Relaxed surfaces of TeV7 (F4132)

Miller indices refer to the conventional cell with roughly a = 9.7 Å. A slab's termination, or an adsorbate's site, needn't be the most stable one. Unless it was free, the lattice is the bulk crystal's, which may come from another functional.

A (311) slab (8 Te and 56 V atoms), relaxed in r2SCAN with the first 24 atoms held:
64
Lattice="6.834 0 0 -3.417 11.3328 0 0 0 26.1496" pbc="T T F"
Te 3.417 5.151 11.22
V 6.019 0.246 11.518
V 5.203 3.091 11.585
V -0.815 5.936 11.651
Te 3.417 1.03 11.949
V 0.815 1.862 12.28
V 4.31 7.528 12.28
V -1.708 10.232 12.28
V 0 8.242 12.677
V 1.631 6.182 13.042
V 2.524 9.003 12.975
V 2.524 3.36 13.108
V 0 4.121 13.406
V 5.125 2.131 13.803
V 4.31 4.835 13.803
V 0.815 10.501 13.803
Te 0 0 14.134
V -0.815 6.427 14.432
V -1.631 9.272 14.499
V 2.602 0.784 14.565
Te 3.417 7.212 14.863
V 0.893 2.377 15.194
V 1.708 5.081 15.194
V 0.815 8.043 15.194
V 5.648 2.212 7.652
V 3.252 3.473 7.674
V 1.555 1.29 8.144
V 0.765 3.751 8.126
Te 0.082 10.411 8.057
V -2.489 9.504 8.358
V 2.513 5.252 8.708
Te -0.069 6.281 8.824
V 1.926 8.408 8.796
V 2.676 11.063 8.852
V 5.097 4.116 9.239
V 4.295 1.358 9.361
V 4.174 7.078 9.542
V -0.026 2.068 9.825
V 1.698 -0.001 10.089
V 2.515 2.827 10.1
V -0.874 8.539 10.169
V 3.398 9.279 10.575
V 1.692 7.257 10.848
V 0.849 9.99 10.829
V 0.802 4.379 10.852
V 3.426 3.092 15.509
V -0.862 3.834 15.901
V 5.138 1.038 16.001
V 2.558 9.527 16.011
V 0.008 10.313 16.274
V 4.169 5.363 16.627
V -1.742 8.285 16.722
V -2.521 11.008 16.747
Te -0.035 6.1 17.198
V 2.724 1.309 17.251
V 2.009 4.007 17.307
V 2.528 7.084 17.365
V 4.378 2.845 17.736
Te 0.139 2.006 17.985
V 0.744 8.622 17.99
V 1.632 11.099 17.973
V -1.065 10.084 18.53
V 3.328 9.202 18.609
V -2.192 7.6 18.85

A (111) slab (4 Te and 28 V atoms), relaxed in r2SCAN with the first 12 atoms held:
32
Lattice="6.834 0 0 -3.417 5.9184 0 0 0 24.9587" pbc="T T F"
Te 0 0 10.704
V 4.232 0.561 11.401
V 1.786 1.973 11.401
V 4.232 3.385 11.401
Te 0 3.946 12.099
V 1.708 0.045 12.86
V 5.941 1.457 12.86
V 2.602 4.416 12.86
V 3.417 1.973 13.494
V 0.893 2.399 14.191
V -1.786 3.946 14.191
V 0.893 5.493 14.191
V 2.764 0.448 7.438
V 5.064 2.169 7.438
V 2.423 3.301 7.438
V 0 3.946 7.976
V 5.104 0.051 8.581
V 0.909 1.473 8.581
V 4.238 4.395 8.581
V 3.417 1.973 9.341
V -0.869 2.474 9.911
V 1.709 3.929 9.911
V -0.84 5.434 9.911
V 0 0 14.793
V 2.477 0.527 15.519
V 5.139 1.882 15.519
V 2.635 3.509 15.519
Te 0 3.946 16.369
V 0.737 1.337 16.742
V -2.627 4.612 16.742
V 1.89 5.888 16.742
Te 3.417 1.973 17.757

A (531) slab (14 Te and 98 V atoms), relaxed in r2SCAN with the first 45 atoms held:
112
Lattice="11.8368 0 0 -1.9728 11.6712 0 0 0 26.7005" pbc="T T F"
Te 9.864 9.67 11.104
V 4.371 2.785 11.327
V 7.465 2.785 11.327
V 5.963 11.535 11.252
V 9.864 1.667 11.512
V 3.43 0.58 11.642
V 0.471 0.648 11.679
V 0 3.433 11.679
V 7.891 5.335 11.921
V 0.561 10.053 12.106
V 3.385 10.053 12.106
V 3.901 7.139 12.181
Te 5.918 9.004 12.329
V -0.471 7.924 12.608
V 8.407 7.855 12.571
V 7.891 10.906 12.571
Te 5.918 1 12.738
V 2.018 2.865 12.886
V 1.547 5.786 12.96
V 10.29 5.786 12.96
V 3.946 4.668 13.146
V 6.389 3.649 13.313
V 9.348 3.581 13.276
V 5.918 6.434 13.313
V 1.973 8.337 13.554
V 8.452 1.383 13.74
V 11.276 1.383 13.74
V 9.819 10.14 13.815
Te 1.973 0.333 13.963
V 3.946 2.236 14.204
V 2.488 10.856 14.204
V 5.448 10.925 14.242
Te 0 4.002 14.371
V 7.936 5.866 14.52
V 4.371 8.788 14.594
V 7.465 8.788 14.594
V 9.864 7.67 14.78
V 3.43 6.582 14.909
V 0.471 6.651 14.947
V 0 9.435 14.947
V 7.891 11.338 15.188
V 5.873 1.47 15.448
V 2.533 4.384 15.374
V 5.358 4.384 15.374
Te 7.891 3.335 15.596
Te -1.951 11.55 7.184
V 7.681 9.859 7.524
Te 9.843 3.775 7.73
V 0.615 10.397 7.884
V 3.471 10.43 7.879
V 1.838 1.759 8.047
V 5.565 8.631 8.138
V 2.62 8.654 8.132
V 7.989 7.479 8.272
V 10.526 6.345 8.43
V 9.716 9.123 8.497
V 1.422 6.316 8.632
V 5.899 10.977 8.718
V 3.799 1.071 8.945
Te 5.943 2.98 8.927
V 3.277 3.812 8.963
V 0.529 4.087 8.983
V 11.369 1.97 9.299
Te 4.044 6.566 9.319
V 8.6 1.851 9.416
V 7.844 5.009 9.456
V 0.05 8.498 9.557
V -0.457 11.412 9.626
V 8.338 11.457 9.634
V 5.923 0.438 10.043
V 1.964 10.332 9.951
V 4.481 9.246 10.095
V 7.388 9.255 10.107
V 1.944 2.334 10.36
V 9.332 7.061 10.4
V 9.779 4.168 10.485
V 6.477 7.047 10.474
Te -0.039 6.006 10.781
V 2.482 4.887 10.903
V 2.01 7.836 10.908
V 5.427 4.88 11.02
V 9.894 5.202 15.792
V 10.365 2.232 15.868
V 1.466 2.256 15.892
Te 5.898 7.015 16.092
V 0.449 0.107 16.248
V 2.015 8.871 16.159
V 3.446 0.079 16.252
V 3.974 10.741 16.317
V 9.297 9.566 16.437
V 6.44 9.786 16.616
V 7.971 0.834 16.746
V 3.962 2.624 16.674
V 8.488 7.311 16.913
V -0.008 4.456 17.05
V -0.778 7.334 16.955
V 4.088 8.579 17.333
V 7.528 5.238 17.399
Te 2.002 6.413 17.389
V 4.387 4.964 17.539
V 10.152 0.318 17.61
V 6.314 3.035 17.729
Te -0.147 9.956 17.803
V 9.353 3.224 17.864
V -0.079 2.256 18.031
V 5.355 0.934 18.087
V 2.56 1.136 18.149
V 2.151 3.705 18.082
V 2.52 10.443 18.243
V 9.817 5.464 18.348
V 5.272 10.832 18.398
V 4.213 3.015 19.139

A (211) slab (12 Te and 84 V atoms), relaxed in r2SCAN with the first 40 atoms held:
96
Lattice="6.834 0 0 0 16.7397 0 0 0 27.2932" pbc="T T F"
V 1.631 0.697 11.696
V 0 2.79 11.696
V 5.125 4.819 11.651
Te 0 6.975 11.696
V 1.786 9.067 11.696
Te 0 11.16 11.696
V 5.125 13.316 11.741
V 0 15.345 11.696
V 2.524 3.487 12.122
V 4.232 7.736 12.167
V 4.31 15.979 12.212
V 2.602 11.857 12.257
V 6.019 0.697 13.108
V 0.815 4.819 13.198
V 5.941 9.067 13.243
V 0.893 13.316 13.153
V 1.708 15.979 13.624
Te 3.417 1.395 13.669
V 5.203 3.487 13.669
Te 3.417 5.58 13.669
V 1.708 7.736 13.714
V 3.417 9.765 13.669
V 5.048 11.857 13.669
V 3.417 13.95 13.669
V 0.815 2.156 14.14
V 5.941 14.647 14.095
V 6.019 6.277 14.23
V 0.893 10.399 14.185
V 4.31 7.736 15.126
V 2.602 11.857 15.081
V 2.524 3.487 15.216
V 4.232 15.979 15.171
Te 0 0 15.642
V 0 4.185 15.642
V 1.631 6.277 15.642
V 0 8.37 15.642
V 5.125 10.399 15.597
Te 0 12.555 15.642
V 1.786 14.647 15.642
V 5.125 2.156 15.687
Te 0.028 5.756 7.5
V 4.322 4.732 7.667
V 2.228 8.875 7.673
V 6.667 10.101 7.913
V 1.894 3.757 7.981
V 4.959 7.893 7.994
V 4.053 2.324 8.444
V 2.66 6.239 8.429
V 4.191 10.32 8.406
V 0.86 7.742 9.213
V 5.922 11.721 9.25
V 5.927 3.472 9.319
V 0.8 15.987 9.488
V 1.671 10.479 9.556
Te 3.345 12.679 9.551
Te 3.442 16.679 9.594
V 5.107 6.281 9.694
V 1.692 2.193 9.762
V 3.382 8.371 9.79
V 5.379 14.722 9.833
V 3.405 4.21 9.878
V 0.83 4.841 10.153
V 5.926 9.07 10.191
V 6.082 0.682 10.283
V 0.756 13.324 10.343
V 2.574 6.283 11.147
V 4.305 2.097 11.151
V 4.216 10.467 11.205
V 2.518 14.654 11.28
V 2.549 9.038 16.073
V 4.218 13.262 16.129
V 2.572 0.729 16.221
V 4.311 4.832 16.172
V 6.118 6.297 17.012
V 0.79 2.178 17.136
V 0.759 10.431 17.059
V 5.962 14.656 17.187
V 1.558 4.718 17.447
V 3.468 2.752 17.467
V 5.383 8.972 17.501
V 5.091 0.655 17.621
V 3.427 15.355 17.552
V 1.683 13.285 17.654
Te 3.509 6.878 17.794
V 0.921 7.758 17.754
Te 3.375 11.03 17.766
V 5.954 3.559 17.925
V 5.95 11.972 18.089
V 0.94 16.028 18.131
V 2.677 0.733 18.83
V 4.163 13.382 18.962
V 5.123 15.771 19.371
V 1.289 12.189 19.589
V 6.747 13.862 19.639
Te 6.826 1.403 19.676
V 2.34 14.715 19.724

A (531) slab (14 Te and 98 V atoms), relaxed in r2SCAN with the first 43 atoms held:
112
Lattice="11.8368 0 0 -1.9728 11.6712 0 0 0 25.9209" pbc="T T F"
V 2.488 4.854 10.937
V 1.973 7.905 10.937
V 5.448 4.922 10.974
Te 9.864 9.67 11.104
V 4.371 2.785 11.327
V 7.465 2.785 11.327
V 5.963 11.535 11.252
V 9.864 1.667 11.512
V 3.43 0.58 11.642
V 0.471 0.648 11.679
V 0 3.433 11.679
V 7.891 5.335 11.921
V 0.561 10.053 12.106
V 3.385 10.053 12.106
V 3.901 7.139 12.181
Te 5.918 9.004 12.329
V -0.471 7.924 12.608
V 8.407 7.855 12.571
V 7.891 10.906 12.571
Te 5.918 1 12.738
V 2.018 2.865 12.886
V 1.547 5.786 12.96
V 10.29 5.786 12.96
V 3.946 4.668 13.146
V 6.389 3.649 13.313
V 9.348 3.581 13.276
V 5.918 6.434 13.313
V 1.973 8.337 13.554
V 8.452 1.383 13.74
V 11.276 1.383 13.74
V 9.819 10.14 13.815
Te 1.973 0.333 13.963
V 3.946 2.236 14.204
V 2.488 10.856 14.204
V 5.448 10.925 14.242
Te 0 4.002 14.371
V 7.936 5.866 14.52
V 4.371 8.788 14.594
V 7.465 8.788 14.594
V 9.864 7.67 14.78
V 3.43 6.582 14.909
V 0.471 6.651 14.947
V 0 9.435 14.947
Te 9.871 11.546 7.201
V 7.635 9.821 7.5
Te 9.897 3.696 7.741
V 0.616 10.441 7.864
V 3.442 10.457 7.872
V 1.86 1.769 8.024
V 5.571 8.496 8.142
V 6.132 5.765 8.203
V 2.575 8.665 8.151
V 7.895 7.435 8.254
V 10.488 6.286 8.448
V 9.689 9.122 8.495
V 1.359 6.321 8.58
V 5.897 10.939 8.725
V 3.803 1.083 8.918
Te 5.961 2.978 8.884
V 3.333 3.834 8.957
V 0.566 4.093 8.992
V 11.385 1.948 9.331
V 8.587 1.83 9.408
V 7.856 4.971 9.353
Te 3.916 6.616 9.405
V 0.031 8.49 9.532
V -0.461 11.411 9.624
V 8.336 11.451 9.646
V 5.922 0.437 10.032
V 1.957 10.35 9.956
V 4.469 9.265 10.097
V 7.388 9.259 10.098
V 1.96 2.328 10.348
V 9.327 7.045 10.418
V 9.8 4.127 10.505
V 6.458 7.063 10.509
Te -0.029 6.01 10.778
V 7.885 11.355 15.192
V 5.865 1.525 15.446
V 2.535 4.434 15.398
V 5.37 4.398 15.4
Te 7.916 3.319 15.514
V 9.898 5.207 15.77
V 10.388 2.235 15.888
V 1.476 2.27 15.851
Te 5.904 7.033 16.073
V 2.027 8.876 16.147
V 0.454 0.101 16.255
V 3.402 0.152 16.254
V 3.972 10.773 16.303
V 9.289 9.55 16.431
V 6.435 9.796 16.614
V 7.947 0.869 16.754
V 3.912 2.667 16.85
V 8.49 7.266 16.92
V 0.021 4.488 17.009
V -0.787 7.288 16.997
V 7.533 5.202 17.332
V 4.08 8.599 17.265
V 4.434 5.038 17.388
Te 2.007 6.413 17.419
V 10.155 0.28 17.579
V 6.351 3.129 17.664
V 9.342 3.308 17.827
Te -0.117 9.911 17.786
V -0.001 2.272 18.007
V 2.369 1.021 18.086
V 2.107 3.602 18.099
V 5.267 0.9 18.183
V 2.566 10.64 18.262
V 9.887 5.434 18.377
V 5.352 10.903 18.371

A (211) slab (12 Te and 84 V atoms), relaxed in r2SCAN:
96
Lattice="6.834 0 0 0 16.7397 0 0 0 27.2482" pbc="T T F"
V 5.688 6.031 7.597
V 4.49 7.391 8.295
Te 0.052 0.28 8.441
V 2.391 3.496 8.462
Te 6.82 12.651 8.489
V 4.32 16.077 8.591
V 0.093 8.162 8.659
V 5.592 10.134 8.717
V 1.564 6.355 8.775
V 4.891 2.396 8.875
V 0.007 4.303 8.86
V 1.89 14.98 8.876
V 2.675 0.791 9.327
V 4.137 4.808 9.314
V 2.531 8.809 9.282
V 4.145 13.514 9.361
V 0.88 2.216 10.183
V 0.808 10.315 10.163
V 5.932 14.714 10.175
V 5.988 6.197 10.264
Te 3.427 11.11 10.422
V 5.097 0.76 10.628
V 5.224 8.999 10.637
V 1.687 13.352 10.593
V 1.665 4.869 10.729
V 3.398 15.409 10.728
V 3.387 2.829 10.781
Te 3.428 6.902 10.823
V 6.048 11.807 11.096
V 0.838 16.042 11.066
V 5.929 3.51 11.169
V 0.834 7.699 11.226
V 4.316 13.263 12.003
V 2.577 0.731 12.081
V 2.55 9.072 12.189
V 4.236 4.806 12.312
V 1.651 11.852 12.494
V 0.003 13.954 12.512
V 0.021 9.734 12.62
V 5.138 16.002 12.554
Te 6.831 1.423 12.662
V 1.782 3.514 12.725
Te 6.832 5.595 12.778
V 5.15 7.749 12.759
V 4.33 10.402 13.015
V 2.51 14.638 12.994
V 4.235 2.149 13.171
V 2.608 6.291 13.323
V 6.025 11.843 13.925
V 0.818 15.986 14.078
V 0.913 7.733 14.233
V 5.927 3.497 14.254
V 1.733 10.386 14.489
Te 3.415 12.54 14.47
V 5.199 14.62 14.523
V 3.438 8.4 14.629
Te 3.414 16.712 14.586
V 1.721 2.133 14.695
V 3.42 4.181 14.736
V 5.068 6.283 14.754
V 0.819 13.328 14.936
V 5.967 9.062 15.059
V 5.994 0.664 15.167
V 0.899 4.872 15.245
V 4.251 10.435 16.022
V 2.512 14.624 16.08
V 4.255 2.093 16.183
V 2.631 6.327 16.152
Te 0.011 11.232 16.425
V 6.815 2.726 16.52
V 5.082 13.266 16.52
V 6.804 15.305 16.467
V 1.68 0.635 16.62
V 1.807 9.136 16.611
V 5.104 4.782 16.655
Te 0.01 7.024 16.826
V 2.571 11.938 16.985
V 2.515 3.42 17.073
V 4.225 7.82 17.086
V 4.297 15.919 17.065
V 6.092 0.604 17.922
V 0.728 4.621 17.888
V 0.72 13.327 17.934
V 5.948 9.326 17.967
V 5.307 3.155 18.372
V 3.424 13.832 18.389
V 1.474 15.739 18.374
V 2.175 8.001 18.531
V 4.981 11.779 18.474
V 3.51 9.973 18.589
V 0.903 2.058 18.657
Te 3.469 1.115 18.807
Te 3.403 5.483 18.759
V 5.808 14.639 18.786
V 1.073 10.744 18.953
V 2.271 12.103 19.651

A (111) slab (8 Te and 56 V atoms), relaxed in r2SCAN:
64
Lattice="6.834 0 0 0 11.8368 0 0 0 25.7198" pbc="T T F"
V 5.306 0.167 7.641
V 0.622 10.454 7.648
V 0.907 1.243 7.676
Te 3.467 2.232 7.8
Te 6.805 7.782 7.806
V 5.114 9.982 8.745
V 6.112 2.434 8.812
V 5.908 5.284 8.848
V 2.54 11.309 8.762
V 1.536 4.063 8.918
V 2.669 8.429 8.873
V 3.447 5.92 9.539
V 0.015 11.826 9.538
V 4.26 0.497 10.015
V 0.8 6.35 10.024
V 5.071 7.919 10.03
V 0.909 9.345 10.003
V 1.709 2.008 10.05
V 4.307 3.507 10.08
V 3.42 9.869 10.742
V 6.819 3.944 10.815
V 6.002 1.516 11.411
V 2.533 4.465 11.403
V 5.117 5.908 11.405
V 2.589 7.386 11.361
V 5.938 10.331 11.384
V 1.745 11.802 11.41
Te 3.423 1.992 12.191
Te 0 7.875 12.159
V 4.236 8.446 12.84
V 1.785 9.838 12.845
V 4.239 11.285 12.836
V 0.822 2.524 12.884
V 5.202 3.971 12.874
V 0.819 5.363 12.88
Te 0.006 11.817 13.529
Te 3.417 5.935 13.561
V 2.585 0.456 14.309
V 5.162 2.007 14.31
V 2.521 3.479 14.336
V 1.7 7.902 14.314
V 5.95 9.344 14.317
V 6.006 6.424 14.359
V 3.402 9.865 14.905
V 0.003 3.94 14.978
V 0.89 10.303 15.64
V 0.843 1.476 15.705
V 4.326 4.464 15.717
V 1.654 5.891 15.69
V 4.217 7.459 15.696
V 5.126 11.802 15.669
V 3.432 1.984 16.182
V 0.03 7.889 16.181
V 6.086 5.381 16.846
V 4.953 9.747 16.802
V 2.491 8.526 16.872
V 2.695 11.375 16.908
V 5.957 2.5 16.958
V 1.697 3.828 16.975
Te 3.388 6.028 17.914
Te 0.05 11.578 17.919
V 4.324 0.73 18.044
V 1.889 1.806 18.078
V 4.039 3.356 18.072

A (511) slab (12 Te and 84 V atoms), relaxed in r2SCAN with the first 37 atoms held:
96
Lattice="6.834 0 0 -3.417 17.7552 0 0 0 26.5226" pbc="T T F"
V 3.417 15.125 11.169
V 5.203 2.63 11.401
V 4.31 7.122 11.359
V 0.893 15.894 11.444
V 0 7.891 11.634
V 2.524 8.691 11.803
V 2.602 17.568 11.803
V 1.708 13.227 11.888
Te 3.417 0.658 12.099
V 0.815 1.532 12.289
V 1.631 5.918 12.331
V 0.815 10.305 12.374
Te 3.417 11.179 12.564
V -1.708 16.365 12.775
V 2.524 3.146 12.86
V -0.815 12.024 12.86
V 0 3.946 13.029
V -2.524 13.698 13.219
V 4.31 4.715 13.304
V -1.631 9.206 13.261
V 0 14.467 13.494
V 5.125 2.048 13.747
V -0.815 6.389 13.663
V 2.524 15.267 13.663
Te 3.417 7.234 13.959
V 0.815 8.108 14.149
V 1.631 12.494 14.191
V 0.815 16.881 14.234
Te 0 0 14.424
V 1.708 5.186 14.635
V 2.602 0.844 14.72
V 2.524 9.722 14.72
V 0 10.522 14.889
V 0.893 2.518 15.079
V -1.631 15.782 15.121
V 4.31 11.291 15.164
V 3.417 3.288 15.354
V 3.249 2.397 7.509
V 5.681 1.11 7.67
V 0.701 2.703 7.911
Te 0.077 5.359 8.142
V 2.636 4.136 8.174
V 1.579 0.28 8.298
Te 0.13 15.818 8.63
V 4.697 10.211 8.729
V 4.374 6.206 8.823
V 5.172 3.304 8.963
V -2.433 14.953 9.018
V -0.911 7.72 9.208
V 3.316 8.502 9.241
V 2.708 16.629 9.236
V 4.319 0.556 9.493
V 1.987 13.931 9.623
V 0.75 9.269 9.743
V -0.013 1.321 9.85
V 1.769 6.766 9.915
V 2.517 2.118 10.01
Te -0.017 11.879 10.043
V 2.583 10.922 10.053
V -1.704 17.09 10.424
V 0.821 3.755 10.478
V 4.185 12.68 10.516
Te 3.415 4.61 10.741
V -0.8 5.437 10.941
V -1.756 9.8 10.894
V -0.855 14.324 10.979
V 5.987 4.086 15.542
V -0.808 12.949 15.582
V 5.115 8.57 15.656
Te 3.423 13.809 15.783
V 4.248 5.717 16.001
V 0.796 14.634 16.048
V 5.116 1.314 16.101
Te 0.041 6.535 16.498
V 2.657 7.416 16.537
V 2.493 16.285 16.525
V 1.704 11.771 16.564
V -0.031 17.078 16.684
V 1.981 4.441 16.903
V 0.849 9.155 16.893
V 0.879 0.08 17.031
V 3.403 9.816 17.176
V 2.694 1.77 17.284
V -0.845 10.603 17.309
V 4.369 3.472 17.516
V -1.728 15.103 17.574
V 4.167 12.116 17.754
Te 0.102 2.578 17.894
V 4.98 8.138 17.851
V 4.973 0.345 18.224
V 2.535 14.183 18.312
Te -0.082 13.003 18.413
V 1.752 10.817 18.615
V 0.671 15.66 18.601
V -1.226 17.256 18.852
V 3.194 15.955 19.033

A (210) slab (10 Te and 70 V atoms), relaxed in r2SCAN with the first 34 atoms held:
80
Lattice="9.6647 0 0 -4.8323 10.8054 0 0 0 26.3474" pbc="T T F"
V 0 2.161 11.013
Te 4.832 2.161 11.013
V 4.887 4.912 11.037
V 6.04 7.49 11.037
V 4.777 10.314 11.037
V 3.624 7.588 11.087
V 7.304 3.266 11.504
V 2.361 3.217 11.602
Te -2.416 9.725 12.093
V 2.416 9.725 12.093
V 7.193 5.427 12.584
V 2.471 5.378 12.683
V 8.457 1.056 13.1
V 1.208 1.154 13.149
V 0.055 3.733 13.149
V 4.777 9.135 13.149
V 6.04 1.007 13.198
V 3.624 1.105 13.248
V 4.777 3.831 13.198
Te 0 6.483 13.174
V 4.832 6.483 13.174
V 0.055 9.234 13.198
V 2.471 7.588 13.665
V -2.471 7.539 13.763
V 2.416 3.242 14.254
Te 7.249 3.242 14.254
V 2.361 9.75 14.745
V -2.361 9.7 14.844
Te 0 0 15.335
V 4.832 0 15.335
V 4.777 2.652 15.31
V 3.624 5.378 15.261
V 6.04 5.477 15.31
V 4.887 8.055 15.31
V 7.227 5.101 7.572
V -2.41 7.35 8.516
Te 4.767 8.693 8.664
V 5.185 5.851 8.766
V 4.75 0.56 8.855
V 3.753 3.248 8.9
V -0.284 5.902 8.894
V -0.202 8.77 8.867
V -0.143 0.757 9.041
V -1.188 3.332 9.012
V 6.066 3.299 8.976
V 1.156 3.134 9.087
V -2.309 9.665 9.373
V 2.2 9.594 9.573
Te 2.429 5.471 9.777
V 7.257 5.367 10.088
V 2.378 1.086 10.342
V 7.282 0.98 10.374
V 0.019 10.256 10.934
V -0.021 4.85 10.993
V -1.201 7.54 10.957
V 1.221 7.627 10.989
V 0.02 2.72 15.414
V 1.22 5.334 15.364
V -1.195 5.394 15.416
V -0.015 8.113 15.375
V 7.207 1.09 15.871
V 2.448 1.163 15.866
V -2.383 7.581 16.252
Te 2.441 7.469 16.605
V 2.283 3.324 16.769
V 7.295 3.226 16.985
V 1.229 9.835 17.313
V 4.95 1.377 17.398
V -3.538 9.621 17.364
V -1.196 9.635 17.368
V 3.54 9.876 17.437
V -0.13 1.536 17.549
V -0.175 4.155 17.484
V -0.243 7.014 17.462
Te 4.803 4.296 17.645
V 5.216 7.091 17.55
V -2.384 5.599 17.843
V 7.331 1.056 18.439
Te 2.401 1.084 18.653
V -2.367 7.866 18.766

A (310) slab (14 Te and 98 V atoms), relaxed in r2SCAN:
112
Lattice="9.6647 0 0 0 15.2812 0 0 0 25.1871" pbc="T T F"
Te 9.651 6.19 7.695
V 4.899 8.323 7.692
V 1.16 11.371 7.711
V 2.49 4.862 7.845
V 7.041 5.154 7.796
V 9.543 9.077 7.824
V 8.296 11.52 7.762
Te 2.468 13.806 7.813
V 4.789 6.047 8.009
V 7.385 14.159 8.075
V 4.779 3.689 8.444
V 0.302 3.493 8.509
V 2.476 7.154 8.473
V 7.19 7.232 8.542
V 8.332 0.419 8.766
V 3.661 0.781 8.866
V 1.357 0.853 8.939
V 0.014 13.333 9.031
V 5.884 0.775 9.094
V 2.259 9.498 9.188
V 4.93 13.66 9.212
V 7.311 9.44 9.281
Te 4.813 10.704 9.326
Te 7.32 3.044 9.41
V 2.495 3.092 9.476
V 9.63 10.696 9.684
V 4.85 7.964 9.887
V 9.627 8.034 9.898
V 7.287 11.863 9.85
V 2.355 11.811 9.977
V 1.176 5.309 10.26
V 3.625 5.327 10.301
V 6.068 5.406 10.315
V 8.471 5.405 10.311
V 4.804 2.703 10.639
V 0.103 2.745 10.658
V 2.472 14.122 10.659
V 7.176 14.154 10.705
Te 2.403 7.626 11.121
V 7.238 7.619 11.126
Te 0.002 15.267 11.08
V 4.798 15.263 11.17
V 2.452 1.176 11.371
V 0.069 12.564 11.435
V 4.796 12.631 11.448
V 7.208 1.135 11.499
V 6.005 9.899 11.789
V 8.441 9.882 11.783
V 1.226 9.984 11.841
V 3.644 9.97 11.843
V 7.315 3.44 12.19
V 2.355 3.482 12.162
V 9.595 7.17 12.206
V 4.888 7.31 12.243
Te 4.853 4.584 12.594
V 9.657 4.584 12.594
V 2.44 12.225 12.594
Te 7.26 12.225 12.594
V 4.888 1.858 12.944
V 9.595 1.999 12.981
V 2.355 5.687 13.025
V 7.315 5.729 12.997
V 1.226 14.466 13.346
V 3.644 14.48 13.345
V 6.005 14.551 13.398
V 8.441 14.568 13.404
V 7.208 8.034 13.688
V 4.796 11.819 13.739
V 2.452 7.993 13.816
V 0.069 11.886 13.752
V 4.798 9.187 14.017
Te 2.403 1.543 14.066
V 7.238 1.549 14.061
Te 0.002 9.183 14.107
V 0.103 6.423 14.529
V 4.804 6.466 14.548
V 2.472 10.327 14.528
V 7.176 10.296 14.482
V 3.625 3.841 14.886
V 6.068 3.762 14.872
V 8.471 3.764 14.876
V 1.176 3.86 14.928
V 2.355 12.639 15.21
V 9.627 1.135 15.289
V 4.85 1.204 15.3
V 7.287 12.587 15.337
V 9.63 13.754 15.504
V 2.495 6.077 15.712
Te 7.32 6.125 15.777
Te 4.813 13.746 15.862
V 7.311 15.01 15.906
V 4.93 10.79 15.975
V 2.259 14.951 15.999
V 5.884 8.394 16.094
V 1.357 8.316 16.248
V 0.014 11.117 16.156
V 3.661 8.388 16.321
V 8.332 8.749 16.422
V 7.19 1.936 16.645
V 2.476 2.015 16.714
V 4.779 5.48 16.743
V 0.302 5.676 16.679
V 7.385 10.291 17.112
V 4.789 3.121 17.179
V 2.49 4.307 17.343
V 9.543 0.092 17.364
V 7.041 4.015 17.391
Te 2.468 10.644 17.374
V 8.296 12.93 17.426
V 4.899 0.846 17.496
Te 9.651 2.979 17.493
V 1.16 13.079 17.477

A (110) slab (6 Te and 42 V atoms), relaxed in r2SCAN with the first 20 atoms held:
48
Lattice="6.834 0 0 0 9.6647 0 0 0 24.733" pbc="T T F"
V 5.941 0.055 10.619
V 4.31 2.361 10.619
V 6.019 4.777 10.697
V 4.232 7.304 10.697
V 1.708 1.208 11.434
V 1.631 3.624 11.512
V 1.786 8.457 11.512
V 1.708 6.04 11.59
V 6.019 2.471 12.328
V 4.232 9.61 12.328
V 4.31 4.887 12.405
V 5.941 7.193 12.405
Te 0 0 13.221
Te 3.417 2.416 13.221
V 0 4.832 13.221
V 3.417 7.249 13.221
V 2.524 4.887 14.036
V 0.893 7.193 14.036
V 0.815 2.471 14.114
V 2.602 9.61 14.114
V 2.859 0.052 7.493
V 0.558 2.365 7.493
V 5.125 6.04 8.227
V 5.125 1.208 8.267
V 5.205 3.522 8.281
V 5.046 8.559 8.281
V 0.723 4.539 8.848
V 2.694 7.542 8.848
V 0.915 0.131 8.903
V 2.502 2.285 8.903
Te 3.317 4.846 9.725
Te 0.1 7.235 9.725
V 3.413 0.032 9.89
V 0.004 2.384 9.89
V 5.125 6.04 14.785
V 5.125 1.208 14.892
V 5.204 3.634 14.926
V 5.047 8.446 14.926
V 0.657 4.692 15.616
V 2.76 7.389 15.616
V 0.75 0.035 15.775
V 2.667 2.381 15.775
V 3.326 0.204 16.612
V 0.091 2.212 16.612
Te 3.379 4.888 16.733
Te 0.038 7.193 16.733
V 5.594 0.013 17.191
V 4.657 2.403 17.191
